Relaxed structures: Pm-3m HoMg(100) on Fm-3m YSb(100)

5 cells of HoMg(100) on 4 of YSb(100), with [02-1] along [011]; the film is strained by +4.1% and +4.1% in the plane and −4.4% along its normal. The learned potential PET-MAD placed the film on the substrate, for up to three pairs of terminations. DFT then relaxed up to 6 Å on each side of the interface, with the rest of the substrate held and the rest of the film rigid, and the same atoms of each slab alone.

The interface (20 Ho, 20 Mg, 16 Sb and 16 Y atoms), relaxed in r2SCAN+rVV10:
72
Lattice="8.7574 0 0 0 8.7574 0 0 0 38.4" pbc="T T F"
Sb 4.376 0.008 6.708
Sb 8.755 0.008 6.708
Sb 4.376 4.386 6.708
Sb 8.755 4.386 6.708
Y 2.186 2.198 6.957
Y 6.564 2.198 6.957
Y 2.186 6.577 6.957
Y 6.564 6.577 6.957
Y 0.001 0.006 9.866
Y 4.379 0.006 9.866
Sb 2.188 2.196 9.946
Sb 6.567 2.196 9.946
Y 0.001 4.385 9.866
Y 4.379 4.385 9.866
Sb 2.188 6.575 9.946
Sb 6.567 6.575 9.946
Y 2.185 2.189 12.953
Y 6.564 2.189 13.049
Sb 4.387 4.393 12.979
Sb 8.739 4.392 12.979
Y 2.185 6.569 13.048
Y 6.563 6.568 12.977
Sb 4.388 8.745 12.98
Sb 8.74 8.743 12.98
Y 4.389 0.071 15.969
Sb 2.183 2.185 15.981
Y 8.732 4.297 15.966
Y 4.295 4.391 15.967
Y 0.069 8.735 15.968
Sb 6.56 2.183 16.283
Sb 2.181 6.562 16.283
Sb 6.559 6.56 16.983
Ho 2.167 2.163 18.918
Ho 7.167 0.452 18.956
Ho 5.949 3.905 18.954
Ho 0.45 5.949 18.954
Ho 3.904 7.166 18.956
Mg 4.68 1.257 20.71
Mg 8.428 3.096 20.714
Mg 3.093 4.676 20.706
Mg 1.256 8.424 20.719
Mg 6.557 6.555 20.867
Ho 7.397 0.464 22.469
Ho 2.176 2.175 22.548
Ho 5.709 3.889 22.468
Ho 0.463 5.708 22.47
Ho 3.888 7.396 22.467
Mg 4.803 1.299 24.268
Mg 8.305 3.05 24.268
Mg 3.051 4.802 24.268
Mg 6.554 6.553 24.268
Mg 1.3 8.305 24.268
Ho 7.43 0.423 26.067
Ho 2.175 2.175 26.067
Ho 5.678 3.926 26.067
Ho 0.424 5.678 26.067
Ho 3.927 7.429 26.067
Mg 4.804 1.299 27.867
Mg 8.307 3.05 27.867
Mg 3.053 4.801 27.867
Mg 6.556 6.553 27.867
Mg 1.301 8.304 27.867
Ho 7.43 0.42 29.713
Ho 2.176 2.172 29.713
Ho 5.679 3.924 29.713
Ho 0.424 5.675 29.713
Ho 3.927 7.426 29.713
Mg 4.806 1.294 31.566
Mg 8.309 3.046 31.566
Mg 3.055 4.797 31.566
Mg 6.558 6.549 31.566
Mg 1.303 8.3 31.566

The strained slab of Pm-3m HoMg(100) alone (20 Ho and 20 Mg atoms), relaxed in r2SCAN+rVV10:
40
Lattice="8.7574 0 0 0 8.7574 0 0 0 25.92" pbc="T T F"
Ho 7.42 0.414 6.758
Ho 2.165 2.165 6.758
Ho 5.668 3.916 6.758
Ho 0.414 5.668 6.758
Ho 3.916 7.419 6.757
Mg 4.792 1.289 8.458
Mg 8.296 3.041 8.458
Mg 3.041 4.792 8.458
Mg 6.544 6.543 8.458
Mg 1.29 8.295 8.458
Ho 7.42 0.413 10.229
Ho 2.165 2.165 10.229
Ho 5.668 3.916 10.229
Ho 0.414 5.668 10.229
Ho 3.917 7.419 10.229
Mg 4.792 1.289 12.024
Mg 8.295 3.041 12.024
Mg 3.041 4.792 12.024
Mg 6.544 6.544 12.024
Mg 1.289 8.295 12.024
Ho 7.42 0.414 13.822
Ho 2.165 2.165 13.822
Ho 5.668 3.917 13.822
Ho 0.414 5.668 13.822
Ho 3.917 7.42 13.822
Mg 4.794 1.289 15.623
Mg 8.297 3.04 15.623
Mg 3.043 4.792 15.623
Mg 6.545 6.543 15.623
Mg 1.291 8.295 15.623
Ho 7.42 0.411 17.468
Ho 2.166 2.162 17.468
Ho 5.669 3.914 17.468
Ho 0.414 5.665 17.468
Ho 3.917 7.417 17.468
Mg 4.796 1.285 19.321
Mg 8.299 3.036 19.321
Mg 3.045 4.788 19.321
Mg 6.548 6.539 19.321
Mg 1.293 8.291 19.321

The interface (20 Ho, 20 Mg, 16 Sb and 16 Y atoms), relaxed in r2SCAN+rVV10:
72
Lattice="8.7574 0 0 0 8.7574 0 0 0 38.4" pbc="T T F"
Sb 4.376 0.008 6.93
Sb 8.755 0.008 6.93
Sb 4.376 4.386 6.93
Sb 8.755 4.386 6.93
Y 2.186 2.198 7.179
Y 6.564 2.198 7.179
Y 2.186 6.577 7.179
Y 6.564 6.577 7.179
Y 0.001 0.006 10.088
Y 4.379 0.006 10.088
Y 0.001 4.385 10.088
Y 4.379 4.385 10.088
Sb 2.188 2.196 10.168
Sb 6.567 2.196 10.168
Sb 2.188 6.575 10.168
Sb 6.567 6.575 10.168
Y 2.199 2.199 13.207
Y 6.552 2.187 13.195
Sb 4.378 4.395 13.213
Sb 8.75 4.395 13.169
Sb 0.004 8.752 13.178
Sb 4.371 8.752 13.221
Y 2.193 6.566 13.27
Y 6.559 6.583 13.259
Y 0.107 0.009 16.148
Y 8.639 4.386 16.126
Y 4.38 0.034 16.249
Y 4.389 4.339 16.234
Sb 6.615 2.143 16.276
Sb 2.14 2.252 16.329
Sb 2.185 6.539 16.623
Sb 6.563 6.592 16.599
Mg 1.555 4.508 18.804
Mg 2.842 1.432 18.937
Mg 5.892 2.74 18.906
Mg 4.392 6.519 18.888
Mg 7.259 8.427 18.863
Ho 7.114 5.507 20.423
Ho 1.63 7.429 20.388
Ho 8.749 2.104 20.535
Ho 5.079 0.34 20.898
Ho 3.703 3.885 20.892
Mg 7.868 8.207 22.35
Mg 2.509 1.217 22.419
Mg 6.248 2.989 22.442
Mg 0.901 4.75 22.358
Mg 4.38 6.49 22.423
Ho 5.257 0.352 24.17
Ho 0.003 2.104 24.17
Ho 3.506 3.855 24.17
Ho 7.008 5.607 24.17
Ho 1.754 7.358 24.17
Mg 2.63 1.228 25.968
Mg 6.133 2.979 25.968
Mg 0.878 4.731 25.968
Mg 4.381 6.482 25.968
Mg 7.884 8.234 25.968
Ho 5.256 0.353 27.807
Ho 0.001 2.104 27.807
Ho 3.504 3.856 27.807
Ho 7.007 5.607 27.807
Ho 1.753 7.359 27.807
Mg 2.633 1.23 29.631
Mg 6.136 2.981 29.631
Mg 0.881 4.733 29.631
Mg 4.384 6.484 29.631
Mg 7.887 8.236 29.631
Ho 5.258 0.35 31.377
Ho 0.004 2.101 31.377
Ho 3.507 3.853 31.377
Ho 7.01 5.604 31.377
Ho 1.756 7.356 31.377

The strained slab of Pm-3m HoMg(100) alone (20 Ho and 20 Mg atoms), relaxed in r2SCAN+rVV10:
40
Lattice="8.7574 0 0 0 8.7574 0 0 0 25.92" pbc="T T F"
Mg 2.628 1.239 6.651
Mg 6.131 2.99 6.651
Mg 0.877 4.742 6.651
Mg 4.38 6.494 6.651
Mg 7.883 8.245 6.651
Ho 5.255 0.364 8.536
Ho 0.001 2.115 8.536
Ho 3.504 3.867 8.536
Ho 7.007 5.618 8.536
Ho 1.752 7.37 8.536
Mg 2.627 1.24 10.334
Mg 6.13 2.992 10.334
Mg 0.876 4.743 10.334
Mg 4.379 6.495 10.334
Mg 7.882 8.246 10.334
Ho 5.254 0.365 12.106
Ho 0 2.116 12.106
Ho 3.503 3.868 12.106
Ho 7.006 5.619 12.106
Ho 1.751 7.371 12.106
Mg 2.627 1.24 13.905
Mg 6.13 2.992 13.905
Mg 0.875 4.743 13.905
Mg 4.378 6.495 13.905
Mg 7.881 8.246 13.905
Ho 5.253 0.365 15.743
Ho 8.756 2.117 15.743
Ho 3.501 3.868 15.743
Ho 7.004 5.62 15.743
Ho 1.75 7.371 15.743
Mg 2.63 1.242 17.567
Mg 6.133 2.994 17.567
Mg 0.878 4.745 17.567
Mg 4.381 6.497 17.567
Mg 7.884 8.248 17.567
Ho 5.256 0.362 19.314
Ho 0.001 2.114 19.314
Ho 3.504 3.865 19.314
Ho 7.007 5.617 19.314
Ho 1.753 7.368 19.314
